Relaxed point defects in SnCNSF (Pnma)

Each is one defect in a periodic cell, named by the atoms that it adds and removes. Nearby atoms may have rearranged, and its site needn't be the most stable one. Unless it was free, the lattice is the bulk crystal's, which may come from another functional.

One interstitial Sn atom (C16F16N16S16Sn17, charge +1, atomic moments summing to 0.6 μB), loosely relaxed in r2SCAN+rVV10:
81
Lattice="7.599 -8.5847 0 7.599 8.5847 0 0 0 11.9052" pbc="T T T"
F 8.226 -5.382 0.302
F 8.227 -1.079 0.313
F 8.256 3.294 0.262
F 8.205 7.429 0.278
N 5.253 -5.415 0.457
N 5.242 -1.032 0.462
N 12.858 -0.973 0.506
N 5.317 3.152 0.591
Sn 1.006 1.007 1.144
Sn 8.613 -3.259 1.196
C 11.916 -0.921 1.231
Sn 8.63 1.05 1.163
Sn 9.235 5.313 1.199
C 4.377 -0.978 1.261
C 4.344 3.054 1.274
C 11.992 3.096 1.26
Sn 6.316 5.353 1.9
S 10.741 -0.951 2.321
S 3.132 3.036 2.316
S 3.226 -0.922 2.391
S 10.848 3.019 2.395
S 6.925 -5.396 3.574
S 6.923 -1.05 3.564
S 6.94 3.072 3.623
S 6.939 7.644 3.639
C 8.077 -5.41 4.701
Sn 4.855 -3.221 4.73
C 8.073 -1.048 4.695
C 8.148 3.261 4.683
C 8.15 7.469 4.695
Sn 4.759 1.044 4.815
Sn 12.358 1.093 4.814
Sn 12.205 -3.221 4.947
N 1.452 -1.205 5.449
N 9.047 3.356 5.437
N 8.955 -5.423 5.492
N 8.947 -1.049 5.489
F 4.422 -1.081 5.671
F 11.907 -1.086 5.713
F 4.312 3.224 5.712
F 12.016 3.22 5.667
F 3.26 -3.222 6.335
F 3.146 1.026 6.337
F 10.726 1.111 6.316
N 6.26 -3.215 6.391
F 10.66 -3.224 6.41
N 6.168 1.09 6.501
N 13.755 1.069 6.509
N 6.082 5.377 6.547
C 7.11 -3.219 7.208
Sn 2.812 -1.124 7.223
Sn 10.405 3.262 7.211
C 7.058 -7.557 7.268
Sn 10.276 -5.44 7.267
Sn 10.267 -1.007 7.263
C 7.062 1.115 7.27
C 7.01 5.359 7.276
S 8.212 5.342 8.346
S 8.24 -7.602 8.36
S 8.226 -3.223 8.368
S 8.237 1.145 8.371
S 4.592 -3.226 9.417
S 11.958 -3.206 9.422
S 4.477 1.039 9.487
S 12.073 1.108 9.472
C 3.307 -3.223 10.372
Sn 6.647 -5.373 10.638
C 10.857 -3.228 10.595
Sn 14.21 -1.066 10.603
C 3.301 1.015 10.586
C 10.908 1.084 10.582
Sn 6.623 3.195 10.639
Sn 6.64 -1.08 10.651
N 9.913 5.365 11.024
N 10.019 -3.25 11.428
N 2.404 0.997 11.354
N 10.019 1.06 11.359
F 7.046 -7.532 11.479
F 7.056 1.078 11.504
F 6.699 5.362 11.484
F 7.011 -3.228 11.595

F in place of one N atom (C16F17N15S16Sn16, charge +2), loosely relaxed in r2SCAN+rVV10:
80
Lattice="7.599 -8.5847 0 7.599 8.5847 0 0 0 11.9052" pbc="T T T"
F 6.775 -7.518 0.062
F 8.363 -1.091 0.133
F 8.151 3.223 0.308
F 8.185 -5.432 0.422
N 5.178 3.151 0.449
F 8.233 7.521 0.377
N 5.134 -5.191 0.565
N 12.764 -1.207 0.554
C 3.926 -0.707 0.947
Sn 8.679 -3.188 1.204
Sn 8.659 1.082 1.201
Sn 8.552 5.347 1.184
C 11.866 -1.134 1.317
C 4.318 3.18 1.259
C 11.835 3.309 1.328
Sn 8.292 -7.361 1.533
S 3.515 -1.234 2.329
S 10.687 -1.058 2.414
S 3.194 3.212 2.413
S 10.659 3.22 2.427
S 7.006 -5.514 3.445
S 6.955 7.666 3.48
S 6.987 -1.08 3.591
S 6.952 3.17 3.59
C 8.167 -5.494 4.582
C 8.128 7.624 4.591
C 8.146 -1.067 4.713
C 8.126 3.173 4.698
Sn 4.827 5.357 4.726
Sn 4.835 -3.261 4.832
Sn 4.891 1.111 4.753
Sn 12.364 1.061 4.782
N 9.025 -5.448 5.387
N 1.416 -1.012 5.368
N 9.013 -1.057 5.512
N 9.023 3.177 5.465
F 4.352 -1.11 5.557
F 12.003 -1.075 5.607
F 4.451 3.209 5.653
F 12.04 3.234 5.731
F 10.782 -3.246 6.233
F 3.172 -3.234 6.276
F 3.276 1.084 6.33
N 13.808 1.042 6.446
F 10.807 1.065 6.367
N 6.193 5.401 6.447
N 6.188 -3.171 6.546
N 6.258 1.032 6.483
Sn 2.74 -1.062 7.118
C 7.091 -7.525 7.231
Sn 10.39 -5.371 7.151
Sn 10.437 -1.101 7.189
Sn 10.361 3.227 7.21
C 7.075 5.412 7.231
C 7.064 -3.151 7.335
C 7.1 0.949 7.303
S 8.266 -7.497 8.336
S 8.234 5.427 8.353
S 8.224 -3.149 8.459
S 8.233 0.882 8.459
S 4.492 0.9 9.41
S 4.442 -3.263 9.526
S 12.105 -3.231 9.527
S 12.102 1.116 9.539
Sn 6.883 -1.005 10.446
C 3.263 -3.252 10.627
C 10.923 -3.295 10.621
C 10.918 1.139 10.63
Sn 6.573 3.28 10.666
Sn 6.498 -5.251 10.762
Sn 14.168 -0.992 10.79
C 3.833 0.506 10.83
F 2.63 1.028 11.206
N 10.018 -3.35 11.378
N 10.014 1.156 11.391
N 9.967 5.363 11.397
F 6.999 0.991 11.516
F 6.999 -3.199 11.611
F 6.984 5.34 11.557
N 4.349 -0.341 11.755

F in place of one N atom (C16F17N15S16Sn16, charge +1, atomic moments summing to 0.6 μB), loosely relaxed in r2SCAN+rVV10:
80
Lattice="7.599 -8.5847 0 7.599 8.5847 0 0 0 11.9052" pbc="T T T"
F 6.823 -7.524 0.019
F 8.221 -1.057 0.24
F 8.14 3.216 0.341
F 8.227 -5.448 0.372
N 5.15 3.193 0.407
F 8.271 7.544 0.369
N 5.146 -5.236 0.562
N 12.789 -1.183 0.573
C 3.871 -0.669 0.994
Sn 8.614 -3.1 1.162
Sn 8.636 1.081 1.214
C 4.312 3.204 1.24
Sn 8.595 5.333 1.214
C 11.889 -1.111 1.332
C 11.851 3.269 1.328
Sn 8.399 -7.378 1.438
S 3.43 -1.329 2.34
S 10.704 -1.037 2.423
S 3.207 3.216 2.412
S 10.678 3.18 2.431
S 7.036 -5.523 3.454
S 7.014 7.648 3.51
S 6.955 -1.083 3.603
S 6.947 3.163 3.603
C 8.177 -5.495 4.608
C 8.175 7.607 4.635
C 8.133 -1.081 4.706
Sn 4.855 1.048 4.72
C 8.126 3.174 4.702
Sn 4.835 5.322 4.72
Sn 4.83 -3.246 4.825
Sn 12.402 1.032 4.783
N 9.02 -5.445 5.428
N 1.449 -1.028 5.427
N 9.015 -1.079 5.489
N 9.026 3.183 5.466
F 12.022 -1.091 5.623
F 4.435 3.196 5.631
F 4.417 -1.111 5.658
F 12.038 3.208 5.706
F 10.795 -3.252 6.236
F 3.211 -3.254 6.323
F 10.808 1.046 6.345
F 3.257 1.069 6.311
N 6.268 1.046 6.437
N 6.196 5.361 6.442
N 6.224 -3.238 6.498
N 13.821 1.032 6.474
Sn 10.411 -5.395 7.17
Sn 10.436 -1.126 7.177
Sn 2.776 -1.028 7.202
Sn 10.389 3.227 7.199
C 7.082 5.381 7.222
C 7.108 -7.526 7.253
C 7.097 -3.213 7.292
C 7.085 0.954 7.279
S 8.239 5.406 8.342
S 8.284 -7.485 8.358
S 8.237 -3.188 8.429
S 8.199 0.867 8.458
S 4.622 0.974 9.434
S 4.453 -3.246 9.53
S 12.104 -3.21 9.526
S 12.06 1.069 9.539
Sn 6.692 -0.801 10.363
C 3.268 -3.256 10.625
C 10.905 -3.223 10.606
C 10.875 1.094 10.624
Sn 6.553 3.283 10.632
Sn 6.525 -5.252 10.761
Sn 14.199 -1.028 10.802
C 3.796 0.534 10.827
F 2.584 1.157 11.111
N 9.99 -3.234 11.351
N 9.97 1.115 11.385
N 9.968 5.326 11.391
F 6.969 1.046 11.525
F 6.991 -3.269 11.613
F 6.997 5.389 11.587
N 4.228 -0.272 11.791

F in place of one S atom (C16F17N16S15Sn16, charge +1), loosely relaxed in r2SCAN+rVV10:
80
Lattice="7.599 -8.5847 0 7.599 8.5847 0 0 0 11.9052" pbc="T T T"
F 8.193 -1.076 0.331
F 8.192 3.221 0.333
F 8.195 -5.353 0.353
F 8.191 7.495 0.358
N 5.21 -5.379 0.507
N 5.193 -1.06 0.493
N 12.804 -1.05 0.5
N 5.193 3.226 0.492
Sn 8.625 -3.213 1.218
Sn 1.048 1.069 1.21
Sn 8.589 1.069 1.209
Sn 8.628 5.344 1.221
C 4.312 -1.077 1.279
C 11.935 -1.026 1.297
C 4.311 3.229 1.277
C 11.936 3.177 1.3
S 3.152 -1.099 2.398
S 10.777 -1.019 2.421
S 3.15 3.235 2.396
S 10.776 3.163 2.421
S 6.978 -5.392 3.612
S 6.91 -1.083 3.557
S 6.912 3.238 3.556
S 6.975 7.555 3.61
Sn 12.237 1.075 4.617
C 8.117 -5.411 4.749
Sn 4.873 -3.264 4.719
C 8.085 -1.103 4.661
C 8.087 3.246 4.658
Sn 4.866 5.414 4.711
C 8.12 7.556 4.744
Sn 4.79 1.074 4.753
N 8.981 -1.116 5.43
N 8.984 3.249 5.427
N 8.976 -5.437 5.561
F 4.426 -1.091 5.639
N 1.384 -1.02 5.552
F 11.993 -1.033 5.603
F 4.421 3.235 5.627
F 11.996 3.178 5.617
F 10.716 1.077 6.193
F 3.21 -3.197 6.268
F 10.805 -3.238 6.263
F 3.219 1.073 6.341
N 6.22 -3.252 6.443
N 6.209 1.083 6.433
N 6.214 5.419 6.44
N 13.799 1.065 6.512
C 7.125 -7.516 7.206
C 7.105 -3.235 7.224
Sn 2.901 -1.136 7.166
Sn 10.333 -1.079 7.151
C 7.096 1.075 7.211
Sn 10.33 3.228 7.162
Sn 2.91 3.286 7.17
C 7.1 5.386 7.22
F 8.103 -7.514 8.002
S 8.265 -3.22 8.343
S 8.26 1.066 8.329
S 8.259 5.353 8.34
S 4.459 -3.266 9.528
S 12.06 -3.165 9.527
S 4.493 1.076 9.528
S 11.991 1.078 9.494
C 3.282 -3.246 10.632
C 10.885 -3.198 10.633
C 3.306 1.068 10.616
C 10.845 1.071 10.627
Sn 6.603 -5.337 10.717
Sn 6.569 -1.057 10.689
Sn 14.199 -1.095 10.717
Sn 6.568 3.211 10.694
N 9.995 -3.216 11.408
N 2.402 1.061 11.376
N 9.979 1.066 11.428
N 9.989 5.349 11.405
F 7.039 -7.512 11.552
F 6.978 -3.244 11.601
F 6.985 1.073 11.581
F 6.98 5.393 11.603

F in place of one C atom (C15F17N16S16Sn16, charge +1), loosely relaxed in r2SCAN+rVV10:
80
Lattice="7.599 -8.5847 0 7.599 8.5847 0 0 0 11.9052" pbc="T T T"
F 8.237 -5.39 0.236
F 8.496 -1.024 0.205
N 12.622 -0.899 0.258
N 2.405 0.663 0.402
N 5.333 -5.289 0.52
N 5.579 -0.741 0.534
F 7.817 7.368 0.517
N 5.173 3.187 0.68
C 4.489 -0.689 0.952
Sn 8.397 5.28 1.045
Sn 8.515 -2.999 1.146
Sn 8.741 0.946 1.096
C 11.858 -0.968 1.151
C 12 3.284 1.251
Sn 8.095 -7.194 1.396
S 2.866 -0.595 1.393
C 4.24 3.197 1.413
S 10.783 3.267 2.302
S 10.819 -1.043 2.388
S 3.065 3.21 2.502
S 7.026 -1 3.559
S 6.966 3.088 3.598
S 6.945 -5.063 3.688
S 7.063 7.35 3.678
C 8.195 -1.085 4.664
Sn 12.525 1.005 4.702
C 8.145 3.127 4.699
Sn 4.884 5.244 4.742
C 8.266 7.456 4.738
C 8.126 -5.295 4.761
Sn 4.781 -3.214 4.836
Sn 4.857 1.045 4.8
N 9.081 -1.151 5.441
N 9.03 -5.503 5.493
N 1.594 -1.037 5.467
N 9.036 3.152 5.472
F 12.094 -1.12 5.551
F 12.002 3.24 5.59
F 4.443 3.12 5.653
F 4.507 -1.092 5.88
F 10.863 -3.279 6.235
F 10.892 1.026 6.216
N 6.416 1.052 6.328
F 3.173 -3.237 6.418
N 13.85 1.076 6.438
N 6.205 -3.279 6.486
F 3.333 1.029 6.497
N 6.192 5.176 6.6
Sn 10.489 -1.156 7.115
C 7.267 0.97 7.136
C 7.129 -7.466 7.228
C 7.103 -3.215 7.249
Sn 10.468 3.114 7.154
Sn 2.792 3.151 7.24
Sn 2.829 -1.065 7.264
C 6.847 4.843 7.519
S 8.278 -3.136 8.348
S 8.394 0.862 8.29
S 8.265 -7.431 8.369
S 7.806 4.49 8.789
S 12.151 1.072 9.394
S 12.085 -3.343 9.538
S 4.381 -3.179 9.583
S 4.997 1.675 9.557
Sn 6.422 -0.429 10.172
Sn 6.552 -5.087 10.594
C 3.095 -3.154 10.55
Sn 14.203 -0.904 10.623
C 11.029 1.129 10.552
C 10.91 -3.305 10.66
Sn 6.137 3.4 10.721
F 2.097 0.111 10.95
N 9.708 5.479 11.202
N 10.025 -3.257 11.426
F 7.272 1.105 11.357
N 10.182 1.175 11.371
F 7.003 -7.512 11.477
F 7.052 -3.167 11.494
F 6.582 5.298 11.611
F 7.965 3.353 11.669

F in place of one C atom (C15F17N16S16Sn16, charge -1), loosely relaxed in r2SCAN+rVV10:
80
Lattice="7.599 -8.5847 0 7.599 8.5847 0 0 0 11.9052" pbc="T T T"
F 8.575 -1.066 0.14
F 8.243 -5.474 0.25
N 12.521 -1.051 0.296
N 5.043 2.92 0.334
N 2.366 0.55 0.394
F 8.151 3.143 0.417
N 5.267 -5.307 0.527
N 5.584 -0.852 0.519
F 7.707 7.575 0.794
C 4.497 -0.776 0.946
Sn 8.63 -3.015 1.055
Sn 8.622 0.99 1.058
C 11.824 -1.028 1.247
C 4.239 3.044 1.19
Sn 8.446 5.078 1.226
C 11.985 3.219 1.313
Sn 8.063 -7.341 1.432
S 2.883 -0.668 1.4
S 10.834 3.15 2.436
S 3.174 3.199 2.395
S 10.852 -0.998 2.535
S 6.983 -1.058 3.571
S 6.937 3.142 3.573
S 6.95 -5.024 3.7
S 7.032 7.426 3.769
C 8.163 -1.086 4.665
Sn 4.816 1.097 4.721
C 8.133 3.241 4.652
Sn 4.882 5.372 4.723
C 8.149 -5.215 4.758
Sn 4.799 -3.131 4.842
Sn 12.517 1.12 4.802
C 8.216 7.507 4.858
N 9.063 -1.107 5.43
N 9.039 3.321 5.406
N 9.056 -5.377 5.498
N 1.525 -1.009 5.609
F 4.448 3.181 5.609
F 12.089 -1.051 5.652
F 12.036 3.282 5.662
F 4.484 -1.019 5.792
N 6.376 1.148 6.234
F 10.833 1.085 6.213
F 10.866 -3.212 6.256
F 3.258 1.103 6.344
F 3.273 -3.196 6.429
N 6.232 -3.17 6.481
N 6.23 5.331 6.459
N 13.851 1.143 6.561
Sn 10.443 -1.068 7.147
C 7.192 1.084 7.079
C 7.139 -3.202 7.236
Sn 2.861 3.223 7.209
Sn 10.39 3.282 7.181
C 7.128 5.334 7.228
C 7.17 -7.444 7.305
Sn 2.867 -0.913 7.387
S 8.322 -3.228 8.324
S 8.287 1.013 8.263
S 8.282 5.329 8.344
S 8.353 -7.455 8.399
S 12.096 -3.189 9.423
S 12.073 1.066 9.398
S 4.624 1.01 9.474
S 4.356 -3.236 9.595
Sn 6.343 -0.698 10.087
Sn 6.175 2.905 10.327
C 10.917 -3.275 10.518
C 3.12 -3.288 10.631
C 10.963 1.159 10.559
Sn 6.605 -5.257 10.666
Sn 6.635 7.424 10.817
F 1.937 -0.089 11.005
N 10.028 -3.358 11.288
F 7.199 1.03 11.259
N 9.783 5.257 11.349
N 10.133 1.248 11.394
F 7.054 -3.279 11.532
F 6.867 -7.491 11.57
F 6.856 5.381 11.75

F in place of one C atom (C15F17N16S16Sn16, charge -3), loosely relaxed in r2SCAN+rVV10:
80
Lattice="7.599 -8.5847 0 7.599 8.5847 0 0 0 11.9052" pbc="T T T"
N 5.189 -1.045 0.215
F 14.134 0.906 0.167
N 4.897 -5.179 0.275
N 4.983 2.886 0.283
F 8.382 3.207 0.289
F 8.283 -1.026 0.366
F 8.314 7.598 0.362
N 12.797 -1.404 0.708
F 7.503 -5.353 1.047
C 4.427 -1.081 1.117
Sn 8.6 1.129 1.096
Sn 8.675 5.217 1.084
Sn 8.515 -3.024 1.158
C 4.251 3.096 1.186
C 11.809 3.282 1.222
Sn 8.54 -7.323 1.361
C 11.916 -1.235 1.474
S 3.397 -1.116 2.353
S 3.273 3.349 2.444
S 10.827 3.142 2.522
S 10.744 -1.056 2.564
S 6.919 -1.031 3.584
S 6.941 3.269 3.556
S 6.97 7.386 3.635
S 6.958 -5.307 3.842
C 8.125 3.27 4.649
Sn 4.863 -3.212 4.743
C 8.11 -1.117 4.665
Sn 4.861 1.089 4.672
Sn 12.427 1.079 4.704
C 8.182 7.463 4.694
Sn 4.861 5.357 4.806
C 8.186 -5.37 4.873
N 9.014 -1.193 5.421
N 1.507 -1.06 5.429
N 9.016 3.269 5.425
N 9.144 -5.42 5.562
F 12.02 -1.083 5.683
F 4.489 -1.045 5.659
F 4.509 3.18 5.728
F 12.025 3.21 5.653
N 6.459 1.095 6.194
F 10.768 1.079 6.189
F 3.235 -3.214 6.256
F 3.259 1.058 6.266
F 10.882 -3.249 6.377
N 6.214 -3.184 6.508
N 13.755 1.062 6.454
N 6.239 5.375 6.521
C 7.256 1.105 7.061
C 7.092 -7.562 7.172
C 7.148 -3.253 7.23
Sn 10.38 -1.138 7.184
Sn 2.87 -1.028 7.219
Sn 10.41 3.226 7.163
Sn 2.898 3.068 7.307
C 7.145 5.386 7.282
S 8.279 -7.596 8.259
S 8.353 -3.321 8.29
S 8.337 1.118 8.255
S 8.314 5.387 8.381
S 4.735 0.933 9.306
S 4.496 -3.171 9.391
S 11.97 1.032 9.37
S 11.984 -3.182 9.472
Sn 6.311 -0.86 10.216
Sn 6.121 2.799 10.268
C 3.318 -3.163 10.488
F 2.011 1.143 10.538
C 10.891 1.027 10.556
C 10.936 -3.156 10.699
Sn 7.035 -5.631 10.778
Sn 14.223 -1.045 10.955
F 7.388 -3.412 11.348
N 10.021 5.41 11.254
N 9.001 -6.415 11.434
N 10.075 1.018 11.411
F 7.085 1.075 11.382
N 10.181 -3.129 11.601
F 7.08 5.442 11.601

F in place of one C atom (C15F17N16S16Sn16, charge -2, atomic moments summing to 0.7 μB), loosely relaxed in r2SCAN+rVV10:
80
Lattice="7.599 -8.5847 0 7.599 8.5847 0 0 0 11.9052" pbc="T T T"
N 5.063 -0.782 0.222
F 8.303 -1.041 0.273
N 5.093 3.069 0.268
F 8.319 3.195 0.31
F 8.172 -5.391 0.505
N 5.137 -5.309 0.493
N 12.681 -1.12 0.504
F 8.056 7.529 0.649
Sn 8.554 1.066 1.045
Sn 8.522 -3.029 1.129
C 4.301 -0.915 1.114
C 4.314 3.144 1.15
Sn 8.549 5.17 1.192
Sn 1.058 1.071 1.342
C 11.915 3.2 1.337
C 11.866 -1.053 1.354
S 3.278 -1.069 2.349
S 3.265 3.226 2.372
S 10.771 -0.983 2.532
S 10.814 3.121 2.509
S 6.931 -1.041 3.58
S 6.923 3.213 3.582
S 6.988 -5.253 3.681
S 6.971 7.432 3.7
C 8.123 -1.09 4.661
Sn 4.847 1.082 4.692
C 8.128 3.248 4.652
C 8.18 -5.34 4.762
Sn 4.854 -3.201 4.781
Sn 12.484 1.075 4.766
Sn 4.824 5.34 4.809
C 8.177 7.491 4.765
N 9.027 -1.133 5.421
N 9.042 3.279 5.401
N 9.085 -5.417 5.517
N 1.497 -1.045 5.507
F 12.052 -1.056 5.677
F 4.472 -1.033 5.669
F 4.472 3.203 5.696
F 12.057 3.235 5.666
N 6.433 1.08 6.216
F 10.808 1.094 6.226
F 3.256 -3.202 6.318
F 10.844 -3.205 6.338
F 3.23 1.076 6.284
N 6.229 -3.174 6.488
N 13.84 1.101 6.507
N 6.235 5.355 6.494
C 7.235 1.097 7.079
C 7.16 -7.497 7.249
Sn 10.408 -1.107 7.168
Sn 10.415 3.243 7.158
C 7.145 5.396 7.248
C 7.131 -3.204 7.254
Sn 2.879 -1.009 7.26
Sn 2.879 3.09 7.301
S 8.341 -7.505 8.347
S 8.312 1.111 8.274
S 8.328 5.428 8.336
S 8.3 -3.223 8.354
S 4.639 1.21 9.327
S 12.075 1.078 9.443
S 4.397 -3.263 9.518
S 12.037 -3.14 9.506
Sn 6.135 -0.666 10.175
Sn 6.208 2.98 10.238
C 3.222 -3.219 10.618
C 10.845 -3.209 10.594
C 10.932 1.074 10.572
Sn 6.691 -5.378 10.826
F 2.174 -0.13 10.783
Sn 6.661 7.501 10.882
N 1.964 1.204 11.225
F 7.075 1.099 11.323
N 9.945 -3.274 11.353
N 10.065 1.067 11.373
N 9.928 5.408 11.388
F 6.97 -3.3 11.615
F 6.959 5.437 11.697
F 6.845 -7.512 11.835

F in place of one Sn atom (C16F17N16S16Sn15, charge +1), loosely relaxed in r2SCAN+rVV10:
80
Lattice="7.599 -8.5847 0 7.599 8.5847 0 0 0 11.9052" pbc="T T T"
F 1.925 0.799 0.085
F 8.145 -5.282 0.288
F 8.326 3.192 0.292
F 8.183 -1.11 0.461
N 12.663 -1.08 0.484
N 5.103 -0.968 0.497
F 8.006 7.412 0.497
N 5.17 -5.481 0.642
N 5.347 3.142 0.688
Sn 8.663 -3.421 1.212
Sn 8.668 5.528 1.229
C 4.241 -1.067 1.3
C 11.82 -1.09 1.307
Sn 8.62 1.045 1.252
C 4.391 3.21 1.381
C 11.866 3.166 1.399
S 3.108 -1.164 2.438
S 3.151 3.238 2.405
S 10.693 -1.099 2.463
S 10.696 3.207 2.508
S 6.985 -5.421 3.469
S 6.928 -1.168 3.526
S 6.97 3.26 3.542
S 6.936 7.522 3.519
C 8.132 -5.33 4.594
C 8.079 7.46 4.648
Sn 4.864 -3.243 4.716
C 8.083 -1.143 4.653
Sn 4.784 1.078 4.691
Sn 12.451 1.073 4.748
C 8.132 3.282 4.66
Sn 4.862 5.375 4.702
N 9.022 -5.228 5.366
N 1.358 -1.188 5.436
N 8.96 -1.122 5.442
N 9.035 3.325 5.42
F 4.357 -1.07 5.543
F 11.976 -1.05 5.574
F 4.413 3.191 5.586
F 12.047 3.176 5.668
F 3.147 1.065 6.13
F 10.776 1.073 6.182
F 3.245 -3.228 6.311
F 10.833 -3.219 6.28
N 6.126 0.998 6.427
N 6.217 5.376 6.448
N 6.221 -3.185 6.453
N 13.755 0.982 6.495
Sn 10.357 -5.32 7.089
Sn 2.759 -1.131 7.094
Sn 10.361 -1.074 7.133
C 7.106 -3.219 7.235
C 7.042 1.037 7.173
Sn 10.375 3.2 7.156
C 7.108 5.368 7.222
C 7.052 -7.525 7.261
S 8.274 -3.255 8.348
S 8.232 1.062 8.26
S 8.289 5.364 8.325
S 8.23 -7.448 8.356
S 4.506 1.005 9.285
S 11.966 1.042 9.449
S 11.992 -3.298 9.518
S 4.398 -3.226 9.512
C 3.495 1.25 10.441
C 10.816 -3.245 10.612
C 3.231 -3.112 10.612
C 10.859 1.008 10.621
Sn 6.644 -1.165 10.834
Sn 14.193 -0.954 10.814
Sn 6.666 3.258 10.841
Sn 6.533 -5.514 10.851
N 2.783 1.694 11.343
N 9.907 -3.175 11.367
N 9.934 5.606 11.374
F 6.775 -7.516 11.483
N 10.025 0.974 11.455
F 7.033 1.044 11.579
F 7.002 5.261 11.709
F 6.907 -3.19 11.81

F in place of one Sn atom (C16F17N16S16Sn15, charge -1), loosely relaxed in r2SCAN+rVV10:
80
Lattice="7.599 -8.5847 0 7.599 8.5847 0 0 0 11.9052" pbc="T T T"
F 8.193 3.084 0.141
F 8.141 -0.993 0.171
F 8.239 -5.197 0.282
N 12.783 -1.032 0.416
N 5.211 -5.195 0.497
N 5.091 -1.153 0.513
N 5.202 3.309 0.643
F 7.987 7.314 0.706
Sn 8.554 -3.223 1.13
Sn 8.568 1.035 1.056
C 11.943 -1.039 1.238
C 4.212 -1.328 1.289
C 11.937 3.281 1.283
C 4.256 3.453 1.342
Sn 8.469 5.306 1.256
S 10.631 -4.981 2.365
S 3.064 -1.509 2.393
S 10.788 -1.05 2.389
S 10.776 3.167 2.397
F 4.188 1.055 3.45
S 6.976 -5.4 3.471
S 6.925 7.599 3.543
S 6.712 -0.649 3.748
S 6.711 2.792 3.739
Sn 12.415 1.111 4.518
C 8.088 -5.341 4.634
Sn 4.886 -3.268 4.633
Sn 4.879 5.502 4.592
C 7.985 -0.866 4.731
C 7.975 3.031 4.729
C 8.068 7.551 4.674
Sn 5.028 1.096 5.163
N 8.946 -5.295 5.444
N 1.362 -1.071 5.445
N 8.946 -1.05 5.386
N 8.936 3.239 5.377
F 12.002 -1.061 5.499
F 11.978 3.271 5.479
F 4.488 3.073 5.604
F 4.51 -0.883 5.655
F 10.842 -3.221 6.127
F 3.243 -3.149 6.149
F 10.767 1.096 6.124
F 3.239 1.094 6.206
N 13.724 1.163 6.305
N 6.19 5.437 6.409
N 6.182 -3.253 6.459
N 6.191 1.12 6.846
C 7.047 -7.415 7.041
Sn 10.454 -1.041 7.081
Sn 10.437 3.264 7.075
Sn 10.317 -5.257 7.164
C 7.109 -3.213 7.191
Sn 2.703 -1.078 7.189
C 7.099 5.379 7.163
C 7.189 1.116 7.491
S 8.239 -7.436 8.122
S 8.29 5.31 8.245
S 8.32 -3.158 8.253
S 8.436 1.112 8.471
S 11.992 1.094 9.343
S 11.952 -3.091 9.401
S 4.224 -3.248 9.469
S 4.166 1.053 9.567
C 2.815 0.481 10.276
C 10.893 1.048 10.517
C 3.111 -3.243 10.638
C 10.832 -3.091 10.56
Sn 6.388 -1.07 10.672
N 1.808 0.062 10.72
Sn 6.684 -5.443 10.776
Sn 6.422 3.264 10.752
Sn 7.019 7.824 10.825
N 10.052 1.017 11.347
F 6.96 -3.137 11.43
N 9.994 -3.093 11.392
F 6.833 1.05 11.536
F 6.989 5.238 11.516
N 9.881 5.35 11.476
F 6.821 -7.409 11.668

F in place of one Sn atom (C16F17N16S16Sn15, charge -3), loosely relaxed in r2SCAN+rVV10:
80
Lattice="7.599 -8.5847 0 7.599 8.5847 0 0 0 11.9052" pbc="T T T"
F 8.205 3.143 0.248
F 8.199 7.432 0.439
F 8.123 -5.227 0.518
F 8.109 -1 0.464
N 12.94 -1.041 0.531
N 5.197 -5.538 0.582
N 5.012 -1.009 0.565
N 5.357 3.561 0.865
Sn 8.585 1.095 1.218
Sn 8.615 -3.284 1.316
C 12.038 -1.014 1.288
Sn 8.563 5.502 1.276
C 4.152 -1.083 1.371
C 11.913 3.122 1.36
C 4.359 3.391 1.489
S 10.824 -0.991 2.365
S 3.082 3.18 2.421
S 3.001 -1.15 2.497
S 10.745 3.208 2.464
S 6.975 -1.058 3.526
S 7.015 -5.432 3.555
S 6.963 3.19 3.57
S 7.008 7.591 3.592
C 8.135 -1.089 4.638
Sn 4.847 5.352 4.643
C 8.141 -5.363 4.697
Sn 4.728 0.906 4.738
Sn 12.472 1.08 4.653
C 8.13 3.168 4.673
Sn 4.773 -3.109 4.863
C 7.921 7.526 4.94
N 9.017 -1.121 5.422
N 9.033 3.157 5.434
N 9.006 -5.309 5.5
F 4.427 3.234 5.511
F 12.061 -1.072 5.572
F 12.049 3.168 5.638
F 4.51 -1.081 5.653
N 0.979 -1.093 5.917
F 10.836 -3.184 6.193
F 10.8 1.021 6.194
F 3.176 1.129 6.226
F 3.178 -3.325 6.285
N 6.275 1.086 6.319
N 6.156 5.294 6.414
N 13.783 1.1 6.452
N 6.147 -3.228 6.597
Sn 10.428 -1.082 7.108
C 7.112 1.043 7.15
Sn 2.917 3.187 7.103
Sn 10.428 3.191 7.123
C 7.098 -7.377 7.189
C 7.023 5.182 7.207
C 7.087 -3.206 7.315
Sn 2.468 -1.066 7.911
S 8.278 -7.236 8.28
S 8.221 0.998 8.318
S 8.155 5.049 8.343
S 8.313 -3.185 8.351
S 4.478 0.745 9.163
S 4.304 -3.198 9.503
S 11.983 1.123 9.517
S 11.96 -3.123 9.601
F 1.619 -0.997 9.866
C 3.533 1.593 10.212
C 10.813 1.055 10.613
C 10.768 -3.114 10.673
Sn 6.942 7.685 10.661
C 3.285 -3.256 10.754
Sn 6.501 -1.096 10.849
Sn 6.725 -5.467 10.869
N 2.913 2.284 10.935
Sn 6.422 3.286 10.884
N 9.854 -3.094 11.423
N 9.914 0.996 11.38
F 7.156 5.31 11.443
F 7.098 -7.477 11.458
F 6.807 1.054 11.723
N 10.129 5.281 11.657
F 6.842 -3.129 11.851
